Relaxed structures: Be3Si on amorphous HfO2

The learned potential PET-MAD made the oxide and the electrode by melting and quenching. DFT then relaxed the atoms toward forces of 0.1 eV/Å.

A periodic stack of oxide and electrode (Be95Hf42O84Si31), relaxed in r2SCAN:
252
Lattice="10.5 0 0 0 10.5 0 0 0 27.2626" pbc="T T T"
Hf 0.351 3.862 0.017
Hf 4.034 5.529 0.073
Hf 1.862 0.611 0.232
O 0.07 9.766 0.241
Hf 5.492 0.315 0.393
O 8.966 3.062 0.495
Hf 7.223 7.32 0.492
O 7.007 9.453 0.943
O 1.411 2.454 1.169
O 6.127 5.392 1.188
O 1.362 7.729 1.507
O 3.909 6.965 1.556
O 0.692 4.93 1.677
O 3.596 4.53 1.826
O 9.151 0.714 1.857
O 4.606 9.632 1.868
O 1.867 10.248 2.039
O 5.971 1.298 2.212
O 9.404 7.469 2.244
Hf 10.347 9.449 2.321
Hf 3.077 8.528 2.533
O 6.66 7.494 2.565
Hf 2.015 3.661 2.744
Hf 5.13 5.897 2.928
Hf 0.498 6.395 3.015
Hf 6.483 9.744 3.077
Hf 8.923 2.015 3.536
O 8.536 9.23 3.516
O 0.219 3.029 3.743
Hf 4.846 1.986 3.751
O 5.241 4.014 3.779
O 2.847 2.176 3.867
O 1.237 8.198 3.89
O 10.444 0.274 3.969
O 4.152 7.491 4.004
O 1.907 5.265 4.076
O 9.449 5.7 4.134
Hf 8.148 7.27 4.091
O 5.006 0.047 4.322
O 7.91 3.533 4.273
O 7.497 0.722 4.394
O 6.461 6.132 4.705
O 6.671 8.686 5.069
Hf 1.187 1.436 5.182
O 2.382 10.322 5.286
Hf 8.983 10.121 5.426
O 9.543 1.926 5.555
Hf 9.718 4.102 5.603
Hf 6.271 4.197 5.626
O 9.54 8.095 5.642
O 5.547 2.229 5.66
Hf 5.062 7.492 5.857
Hf 1.379 8.791 5.908
O 4.452 5.361 6.085
Hf 5.94 0.242 6.184
O 1.387 3.309 6.152
Hf 2.276 5.276 6.297
O 0.247 5.779 6.364
O 2.77 7.373 6.417
O 8.023 4.694 6.528
O 0.225 10.469 6.554
O 4.681 9.261 6.704
Be 9.89 7.031 6.901
O 7.771 10.358 6.962
Be 1.62 3.135 7.737
Be 4.684 5.512 7.714
Be 8.061 4.774 8.095
Be 2.676 7.306 8.074
Be 0.315 10.427 8.143
Be 4.368 9.323 8.238
Be 7.887 0.188 8.437
Si 9.815 3.335 8.613
Si 0.344 8.23 8.61
Si 2.613 1.12 8.703
Si 5.805 3.784 8.663
Si 8.323 6.934 8.748
Si 2.677 5.001 8.79
Be 5.815 7.241 8.828
Si 5.662 0.708 8.961
Be 2.305 9.288 9.031
Be 9.484 1.305 9.481
Be 0.95 2.33 9.695
Be 7.767 3.345 9.714
Be 9.549 9.779 9.803
Be 4.46 2.309 9.89
Be 6.899 5.496 9.944
Be 3.767 7.93 10.04
Be 7.599 8.564 10.097
Be 5.521 9.302 10.078
Be 9.185 5.154 10.209
Be 4.696 5.692 10.166
Be 0.998 0.316 10.277
Be 7.518 0.278 10.47
Be 0.743 4.325 10.495
Be 1.512 7.811 10.515
Be 9.605 7.653 10.603
Be 9.509 2.933 10.819
Be 2.853 3.71 10.814
Be 5.774 3.935 10.947
Be 2.727 1.514 10.989
Be 2.55 5.868 10.963
Be 5.771 7.492 11.015
Be 5.346 0.617 11.214
Be 2.589 9.661 11.21
Be 9.83 0.768 11.58
Be 6.891 2.24 11.643
Be 0.422 6.155 11.567
Be 7.861 4.167 11.691
Be 0.886 2.626 11.831
Be 0.426 9.359 11.812
Be 8.707 9.369 11.763
Be 6.617 9.374 11.873
Be 4.486 2.549 11.996
Be 6.328 5.714 12.039
Be 7.665 7.567 12.145
Be 4.484 9.112 12.103
Be 4.074 4.828 12.245
Be 10.002 4.289 12.328
Be 1.681 4.527 12.439
Be 1.41 0.612 12.504
Be 7.704 0.561 12.627
Be 3.627 0.537 12.806
Be 8.689 5.858 12.826
Be 8.723 2.429 12.864
Si 9.814 7.753 12.932
Si 4.631 6.965 12.976
Be 6.077 3.826 13.091
Be 2.644 2.527 13.192
Si 2.277 9.036 13.33
Be 2.63 5.974 13.501
Be 9.858 10.071 13.508
Be 0.368 5.789 13.707
Si 5.682 0.042 13.848
Be 7.709 9.268 13.77
Be 6.844 1.984 13.943
Si 0.077 1.883 13.968
Be 4.7 2.193 14.204
Be 1.185 3.819 14.397
Si 7.034 5.605 14.356
Be 2.109 0.699 14.635
Be 8.546 0.777 14.681
Be 9.039 6.722 14.812
Be 1.803 7.335 14.881
Si 5.603 7.376 15.058
Be 6.226 3.736 15.262
Be 6.42 9.253 15.537
Be 0.095 0.344 15.649
Si 3.601 6.178 15.572
Be 1.62 9.245 15.642
Be 8.859 9.208 15.698
Si 10.426 5.071 15.767
Be 3.131 2.314 15.908
Be 0.987 2.304 15.996
Si 7.36 2.022 16.223
Be 4.248 4.257 16.352
Si 8.21 4.371 16.424
Si 10.496 7.579 16.371
Be 2.007 4.205 16.502
Be 5.849 5.693 16.503
Be 3.634 9.574 16.541
Be 5.548 0.338 16.59
Be 1.91 0.472 16.695
Be 5.149 2.434 16.689
Be 2.569 7.657 16.893
Be 8.902 0.592 16.954
Be 0.01 9.592 17.351
Be 0.951 5.839 17.583
Si 7.177 9.689 17.598
Si 3.803 0.93 17.794
Be 0.216 1.195 17.919
Be 9.017 2.574 17.909
Si 6.378 7.465 17.875
Be 3.375 3.119 17.978
Be 6.157 1.154 18.409
Si 0.988 3.338 18.427
Si 4.146 8.285 18.434
Si 5.263 4.413 18.531
Be 10.238 7.469 18.71
Si 7.784 4.284 18.782
Si 2.554 6.588 18.897
Be 8.964 0.158 18.993
Si 8.131 6.602 19.289
Be 10.248 5.137 19.426
Si 0.771 9.851 19.442
Be 3.246 4.686 19.626
Be 2.36 1.105 19.665
Be 4.846 6.412 19.716
O 6.05 1.643 19.873
Si 3.052 9.384 20.211
O 8.456 0.202 20.463
Si 1.272 7.684 20.453
Hf 4.575 2.775 20.832
O 10.481 4.986 20.966
O 7.841 6.86 21.02
O 2.636 1.86 21.089
O 5.969 9.105 21.088
O 3.148 4.393 21.221
O 5.138 6.576 21.231
Hf 6.635 0.393 21.335
Hf 1.18 3.405 21.332
Hf 9.983 0.069 21.772
O 4.889 1.166 22.147
O 10.369 2.056 22.07
Hf 9.51 6.378 22.093
O 5.579 3.973 22.25
Hf 6.486 7.736 22.343
O 9.791 8.569 22.503
O 1.348 10.184 22.472
O 7.411 1.662 22.746
Hf 4.182 5.576 22.701
Hf 3.147 0.385 22.786
O 8.666 4.691 23.047
Hf 1.409 8.225 23.108
O 2.492 6.493 23.245
O 1.229 3.741 23.352
O 7.154 9.605 23.376
Hf 7.136 3.525 23.491
O 8.081 7.111 23.692
O 9.717 0.316 23.827
O 0.088 6.39 23.84
O 5.144 7.131 23.807
O 3.271 9.124 23.795
Hf 10.35 2.244 24.212
O 2.647 1.573 24.323
O 3.671 4.468 24.333
Hf 8.991 8.913 24.475
O 5.613 2.31 24.616
Hf 6.941 0.752 24.652
Hf 1.65 5.227 24.712
O 8.418 2.292 24.907
O 0.52 8.667 24.94
O 7.207 4.619 25.25
Hf 8.941 5.819 25.22
O 10.241 4.081 25.308
Hf 4.3 8.326 25.383
Hf 3.859 2.766 25.452
O 5.43 10.013 25.698
O 8.242 10.244 25.824
O 2.892 6.801 26.015
O 8.592 7.702 26.134
O 0.326 1.644 26.259
O 2.332 4.105 26.429
O 0.431 6.068 26.396
O 5.057 3.901 26.742
O 5.526 7.186 26.66
Hf 1.144 7.97 26.742
O 2.743 9.302 26.679
O 6.911 1.662 26.966
O 3.735 1.362 27.101
Hf 7.077 3.942 27.145
Hf 8.976 1.05 27.16
O 8.32 5.557 27.257

A periodic stack of oxide and electrode (Be95Hf42O84Si31), relaxed in r2SCAN:
252
Lattice="10.5 0 0 0 10.5 0 0 0 27.0081" pbc="T T T"
Hf 2.716 0.022 0.002
O 6.569 8.782 0.16
Hf 7.503 0.035 0.334
Hf 5.439 3.031 0.26
O 9.345 7.932 0.293
O 0.717 0.808 0.409
O 4.569 1.052 0.397
O 7.142 1.967 0.78
O 3.806 8.836 0.816
Hf 2.514 7.252 0.895
O 1.079 5.645 1.096
O 4.143 3.141 1.773
O 9.636 3.075 1.806
O 6.894 6.847 1.759
O 8.795 10.123 1.78
O 6.365 4.151 1.91
O 4.104 6.442 1.89
Hf 5.408 8.322 1.954
O 2.501 0.551 2.085
O 1.519 8.27 2.24
O 6.272 10.211 2.204
Hf 9.955 8.362 2.292
Hf 0.478 1.401 2.396
Hf 4.473 0.951 2.486
O 9.379 6.396 2.538
Hf 7.774 2.932 2.716
Hf 10.481 4.659 2.778
Hf 4.564 4.782 2.899
O 1.397 3.159 2.96
O 0.194 10.027 3.336
O 4.101 9.597 3.398
O 6.447 1.734 3.745
Hf 7.542 6.391 3.696
O 9.1 1.472 3.765
O 8.549 4.411 3.823
O 5.904 7.75 3.836
O 8.491 8.448 3.821
Hf 7.76 10.406 3.809
O 3.918 2.035 4.11
Hf 2.046 9.463 4.06
O 3.052 4.922 4.254
O 5.89 5.155 4.334
O 0.587 7.603 4.399
O 1.424 1.23 4.454
O 0.546 4.768 4.822
Hf 2.356 3.017 4.897
O 3.057 7.854 4.913
O 6.226 10.114 5.151
O 8.552 6.515 5.425
Hf 4.89 8.6 5.427
Hf 1.912 6.283 5.461
Hf 5.179 1.304 5.635
Hf 10.329 0.984 5.687
Hf 9.659 8.159 5.736
O 8.77 10.114 5.778
O 0.89 9.575 5.922
O 3.641 10.381 5.851
O 9.593 2.805 6.116
O 4.363 3.294 6.15
Hf 9.297 4.784 6.233
O 5.997 7.069 6.303
Hf 5.381 5.112 6.428
O 7.283 4.348 6.511
O 3.416 5.939 6.793
O 0.284 6.515 6.784
Be 3.235 0.355 7.34
Be 1.035 9.598 7.445
Be 8.465 10.354 7.382
Be 3.815 2.732 7.503
Be 1.718 2.189 7.64
Be 10.132 2.736 7.621
Be 6.488 7.468 7.718
Si 6.811 1.487 7.767
Be 7.18 3.862 8.002
Be 0.267 7.205 8.201
Be 3.656 6.357 8.302
Si 4.564 8.684 8.311
Be 10.277 0.751 8.409
Be 8.549 8.357 8.403
Be 4.983 0.558 8.627
Be 6.747 9.662 8.604
Be 0.835 4.146 8.777
Si 9.113 4.276 8.994
Be 2.121 8.262 9.014
Be 1.635 0.287 9.056
Be 7.984 6.316 9.09
Be 3.233 1.646 9.166
Be 8.431 2.066 9.212
Be 2.9 3.777 9.196
Si 5.761 5.488 9.192
Be 0.02 9.22 9.257
Be 5.106 2.731 9.54
Be 3.41 10.025 9.638
Be 1.281 2.27 9.733
Be 1.901 5.899 9.663
Be 8.623 10.271 9.712
Be 6.576 7.71 9.9
Be 6.645 0.831 10.085
Be 5.374 9.522 10.318
Be 10.412 5.446 10.394
Be 0.701 7.517 10.541
Si 8.855 7.843 10.597
Si 0.05 0.715 10.731
Be 4.582 0.95 10.715
Be 10.014 3.07 10.742
Be 1.574 4.023 10.881
Be 1.693 9.381 10.851
Be 5.499 4.299 11.013
Be 3.509 5.138 10.994
Be 2.92 7.486 10.978
Be 2.469 0.92 11.104
Be 3.521 2.928 11.123
Be 8.4 1.153 11.34
Be 7.365 9.484 11.264
Be 5.821 2.333 11.679
Be 1.54 5.982 11.773
Be 3.649 9.752 11.816
Si 5.072 7.957 11.938
Be 10.051 6.744 12.146
Be 5.893 0.214 12.404
Si 10.476 4.52 12.508
Be 1.425 10.481 12.671
Be 3.936 1.397 12.799
Be 4.431 4.129 12.832
Si 6.725 4.127 12.837
Be 3.333 6.53 12.847
Si 1.37 8.042 12.751
Be 1.938 2.222 12.853
Be 8.65 8.188 12.96
Be 2.263 4.44 13.07
Be 8.154 10.247 13.135
Si 7.7 1.942 13.3
Be 6.57 8.886 13.377
Be 8.745 3.969 13.779
Be 5.576 2.364 13.931
Si 4.344 9.736 13.934
Be 5.585 6.93 14.047
Si 10.253 9.425 13.989
Be 9.556 6.344 14.189
Be 1.649 6.303 14.32
Si 0.467 1.099 14.36
Be 3.419 3.103 14.464
Be 6.384 0.286 14.639
Be 3.534 5.36 14.565
Be 5.375 4.4 14.797
Be 7.572 7.628 14.802
Si 2.737 1.055 14.893
Si 7.358 5.466 14.864
Be 3.491 7.614 14.894
Si 9.246 2.362 15.341
Be 9.939 4.495 15.496
Be 1.72 4.444 15.646
Be 5.412 8.539 15.617
Si 5.22 2.63 16.138
Be 0.45 6.243 16.066
Be 4.758 6.289 16.091
Be 3.31 9.713 16.134
Be 8.883 6.46 16.219
Be 1.636 8.113 16.217
Be 0.177 9.877 16.152
Be 2.616 6.191 16.419
Be 2.948 2.593 16.565
Be 6.232 4.652 16.666
Si 6.876 10.014 16.733
Be 8.256 1.302 17.015
Be 0.442 3.18 17.057
Be 3.657 7.874 17.077
Be 10.251 7.934 17.348
Si 7.821 7.926 17.414
Si 9.637 4.96 17.746
Be 9.005 9.855 17.681
Si 10.495 1.02 17.764
Si 2.413 4.373 17.897
Si 1.616 9.619 17.886
Si 3.29 0.789 17.975
Si 6.604 2.668 18.046
Si 5.926 6.58 17.967
Si 4.923 9.577 17.992
Be 4.195 2.842 18.214
Be 3.725 6.088 18.232
Be 1.994 7.452 18.426
Be 9.101 2.84 18.558
Si 7.396 4.808 18.552
Be 1.774 2.397 18.898
Si 0.052 6.514 19.236
Be 4.446 7.739 19.335
Si 9.117 8.355 19.446
Be 0.139 10.095 19.626
Be 2.081 5.703 19.833
Be 5.301 3.748 19.87
O 9.156 2.673 20.124
O 6.92 10.393 20.129
O 1.781 2.349 20.481
Be 6.05 6.237 20.527
Hf 3.622 1.56 20.702
Hf 7.425 1.653 20.808
O 5.466 2.496 20.874
Hf 8.652 4.784 20.881
O 5.024 7.557 20.883
O 5.11 4.984 21.031
O 0.552 0.043 21.095
O 7.387 6.345 21.345
O 2.166 5.386 21.375
Hf 5.758 9.525 21.43
O 3.97 10.248 21.355
Hf 0.134 2.092 21.668
O 10.385 4.118 21.802
O 7.474 3.552 21.974
Hf 3.748 6.356 22.042
O 9.87 7.196 22.114
O 8.904 1.213 22.289
Hf 0.264 9.003 22.321
O 6.427 0.72 22.504
O 3.758 2.32 22.742
Hf 5.53 3.545 22.692
O 1.942 7.592 22.666
Hf 0.6 5.725 22.775
Hf 8.041 7.238 23.075
O 6.362 8.519 23.164
O 3.915 4.721 23.394
O 9.052 9.121 23.443
O 0.924 2.075 23.536
O 8.99 5.405 23.524
O 6.347 5.303 23.812
O 4.179 7.22 23.927
Hf 7.731 1.023 24.014
O 0.93 9.545 24.179
O 6.504 2.685 24.335
Hf 2.67 2.983 24.282
O 1.478 4.701 24.257
Hf 2.388 8.063 24.697
O 8.989 2.505 24.821
Hf 7.918 4.23 24.78
O 0.394 6.968 24.799
O 7.984 7.635 25.137
Hf 5.654 8.74 25.113
Hf 4.732 5.495 25.157
O 6.606 0.014 25.346
O 3.784 9.443 25.282
Hf 9.867 8.676 25.447
O 2.366 1.34 25.493
Hf 0.246 1.586 25.566
O 9.134 0.109 25.821
O 4.053 3.645 25.794
O 2.748 6.371 26.01
Hf 0.612 5.273 26.138
O 5.613 6.972 26.131
O 0.732 3.341 26.241
O 6.492 4.666 26.313
O 9.042 5.248 26.279
O 1.507 8.721 26.533
Hf 7.585 6.664 26.917

A periodic stack of oxide and electrode (Be95Hf42O84Si31), relaxed in r2SCAN:
252
Lattice="10.5 0 0 0 10.5 0 0 0 27.1925" pbc="T T T"
O 6.349 0.591 0.051
Hf 2.827 9.967 0.107
O 1.031 0.449 0.277
Hf 0.935 4.25 0.447
O 7.715 2.688 0.678
O 9.617 5.411 0.74
Hf 6.084 9.215 0.804
O 7.01 5.205 1.079
O 1.729 6.039 1.24
O 4.79 2.672 1.339
O 10.247 2.836 1.334
O 7.376 7.674 1.294
O 4.348 5.977 1.495
O 4.04 0.106 1.766
Hf 10.31 0.816 1.835
O 2.144 8.981 1.826
Hf 6.515 1.565 1.88
Hf 8.582 4.097 1.937
O 9.862 9.209 1.863
O 2.382 3.687 2.017
Hf 0.696 7.664 2.053
O 7.283 10.176 2.229
O 5.1 8.302 2.369
Hf 6.141 6.482 2.519
O 1.501 1.077 2.768
Hf 3.464 2.062 2.918
O 8.19 2.217 3.069
Hf 3.154 5.326 3.059
O 9.905 4.762 3.448
Hf 3.507 9.111 3.357
O 7.18 4.842 3.545
O 2.287 7.152 3.469
Hf 8.462 9.123 3.513
O 5.476 1.606 3.617
O 10.064 7.449 3.798
O 9.808 0.255 3.896
O 7.419 7.442 3.95
O 4.186 3.744 4.051
O 4.895 6.152 4.157
O 3.398 0.435 4.332
O 1.936 2.623 4.715
O 1.606 9.132 4.66
Hf 1.26 0.581 4.81
Hf 8.635 6.004 4.819
O 7.356 10.381 4.828
Hf 8.456 1.631 4.998
O 2.021 5.137 4.977
O 4.9 8.927 4.967
Hf 0.216 3.911 5.13
Hf 5.997 4.106 5.065
Hf 5.352 0.428 5.354
O 8.69 3.749 5.415
Hf 1.249 7.208 5.375
O 10.317 1.797 5.785
O 6.653 2.246 5.786
O 10.312 5.787 5.945
O 6.938 5.75 6.091
Hf 5.096 7.237 6.121
O 4.194 2.072 6.222
Hf 3.004 3.667 6.223
O 3.092 7.322 6.22
O 4.615 4.938 6.395
O 1.1 3.351 7.109
Si 8.954 8.339 7.068
Be 0.493 1.842 7.24
Be 6.824 1.803 7.324
Be 2.95 8.345 7.397
Si 2.013 0.047 7.515
Be 4.612 1.737 7.662
Be 7.007 5.501 7.67
Si 8.321 0.088 7.786
Be 5.989 0.016 7.956
Be 4.852 4.927 7.979
Si 0.692 8.475 8.114
Be 6.948 8.664 8.173
Be 4.885 8.796 8.432
Be 0.812 3.94 8.538
Si 6.505 3.452 8.727
Be 10.493 0.145 8.786
Si 8.89 4.612 8.75
Si 2.807 5.12 9.012
Si 5.697 6.851 9.057
Si 8.128 6.905 9.24
Si 2.995 1.324 9.337
Be 4.188 3.231 9.301
Be 5.525 1.468 9.59
Be 0.696 1.886 9.771
Si 1.536 6.958 9.838
Be 6.268 9.961 9.947
Si 8.607 0.083 10.212
Be 2.12 3.271 10.311
Si 4.058 9.878 10.265
Be 10.303 3.743 10.518
Be 5.713 3.098 10.806
Be 0.236 0.289 11.015
Si 8.312 4.84 11.038
Be 4.723 6.622 11.239
Si 3.881 4.508 11.253
Si 2.946 8.14 11.26
Be 7.497 8.838 11.307
Be 6.839 1.288 11.4
Si 9.114 2.043 11.505
Si 0.122 5.705 11.549
Be 8.687 6.978 11.541
Be 4.522 1.289 11.757
Be 6.056 4.954 11.781
Be 9.511 9.202 11.81
Be 0.875 2.365 12.005
Be 5.668 9.915 11.974
Si 1.154 9.197 12.322
Be 7.222 3.344 12.403
Be 2.926 2.923 12.483
Si 2.281 0.711 12.84
Si 6.397 6.93 12.758
Be 5.079 3.294 12.959
Be 10.362 7.367 13.007
Be 10.223 0.844 13.123
Be 4.391 8.018 13.098
Be 7.89 10.226 13.138
Be 8.301 8.126 13.21
Be 5.956 0.993 13.389
Be 0.3 4.239 13.533
Be 4.213 10.26 13.451
Be 8.054 1.807 13.624
Be 6.377 4.869 13.868
Be 10.199 9.325 14.019
Be 1.559 2.436 14.089
Si 8.508 4.069 14.137
Be 6.069 9.172 14.067
Be 4.001 2.14 14.377
Be 9.971 2.472 14.792
Be 9.178 0.469 14.908
Si 3.055 7.071 14.881
Be 7.082 0.391 15.039
Si 0.854 6.257 14.972
Be 7.235 7.153 14.98
Be 9.52 7.558 14.954
Be 8.123 9.144 14.991
Be 2.931 0.461 15.126
Be 0.78 0.553 15.083
Be 6.136 2.279 15.085
Be 4.031 9.003 15.178
Be 5.053 0.375 15.331
Be 5.06 4.007 15.578
Be 8.134 2.038 15.822
Be 1.899 9.095 15.83
Si 0.909 4.007 15.87
Be 6.978 4.989 15.86
Be 2.421 2.328 16.099
Be 10.127 9.432 16.195
Be 4.433 6.005 16.251
Be 8.725 6.059 16.313
Be 6.355 9.121 16.335
Be 4.542 2.098 16.551
Be 9.156 3.722 16.574
Be 9.925 1.248 16.675
Be 8.374 8.105 16.682
Be 8.24 10.315 16.823
Be 6.393 1.02 17.041
Be 6.666 3.141 17.024
Be 10.401 7.293 16.951
Be 3.506 4.012 17.119
Be 6.763 6.782 17.13
Be 1.391 0.514 17.211
Be 2.107 6.805 17.173
Be 5.652 4.957 17.561
Be 10.243 5.242 17.586
Be 8.305 2.03 17.921
Be 7.859 4.792 17.972
Si 1.384 8.863 17.986
Si 2.89 2.02 18.243
Be 8.691 6.831 18.339
Be 9.564 8.834 18.25
Si 5.135 8.938 18.449
Si 3.766 5.849 18.46
Be 7.317 8.427 18.598
Si 10.258 1.58 18.791
Si 4.765 0.654 18.918
Be 8.451 0.096 19.149
Be 1.363 5.423 19.136
Be 6.78 6.225 19.223
Be 9.628 3.811 19.266
Be 3.251 7.875 19.267
Be 3.082 4.008 19.447
Be 6.777 1.564 19.537
Be 1.28 2.924 19.62
Be 0.152 10.036 19.561
Be 8.777 8.512 20.073
Be 6.689 9.791 20.15
O 0.867 6.262 20.446
O 4.052 3.86 20.689
O 6.386 6.071 20.737
O 6.599 2.471 20.849
O 9.315 4.156 20.829
O 3.094 7.712 20.844
O 0.796 9.857 20.969
Hf 4.449 1.988 21.14
O 1.345 2.626 21.216
Hf 7.405 4.332 21.404
Hf 0.769 4.55 21.498
O 9.178 8.041 21.527
Hf 4.096 5.739 21.567
Hf 0.784 7.929 21.552
O 6.234 9.604 21.671
Hf 7.178 7.671 21.892
Hf 4.053 9.196 21.939
O 3.08 0.621 22.077
Hf 0.727 0.989 22.115
O 9.303 1.065 22.274
Hf 7.318 1.157 22.5
O 5.47 4.742 22.699
O 2.508 5.078 22.663
O 5.002 7.406 22.675
O 5.257 1.514 22.921
O 7.997 5.725 22.938
O 2.205 8.76 22.898
O 7.543 3.117 23.147
O 0.149 4.168 23.417
O 0.351 7.065 23.382
O 7.228 8.27 23.801
O 1.472 1.718 23.918
O 4.55 9.663 23.959
Hf 3.557 0.978 24.182
Hf 6.558 4.52 24.341
O 7.475 0.455 24.406
Hf 9.672 5.683 24.378
O 10.375 9.737 24.449
O 3.686 3.006 24.52
Hf 1.879 3.933 24.557
Hf 1.505 8.26 24.713
Hf 5.295 7.978 24.771
O 3.314 7.16 24.988
Hf 8.496 9.248 25.096
O 2.244 10.108 25.265
O 9.474 2.374 25.414
O 8.223 4.882 25.517
Hf 0.345 1.003 25.63
O 5.965 6.129 25.562
O 9.233 7.354 25.643
O 6.074 3.069 25.688
O 0.76 5.279 25.675
Hf 7.731 1.746 26.059
O 6.858 8.492 26.218
O 3.839 1.088 26.298
O 1.51 2.795 26.279
O 3.158 4.712 26.451
O 9.024 0.14 26.575
Hf 4.282 2.992 26.6
Hf 7.736 6.436 26.825
O 1.671 8.06 26.791
O 4.376 8.515 26.889
Hf 3.213 6.659 27.025
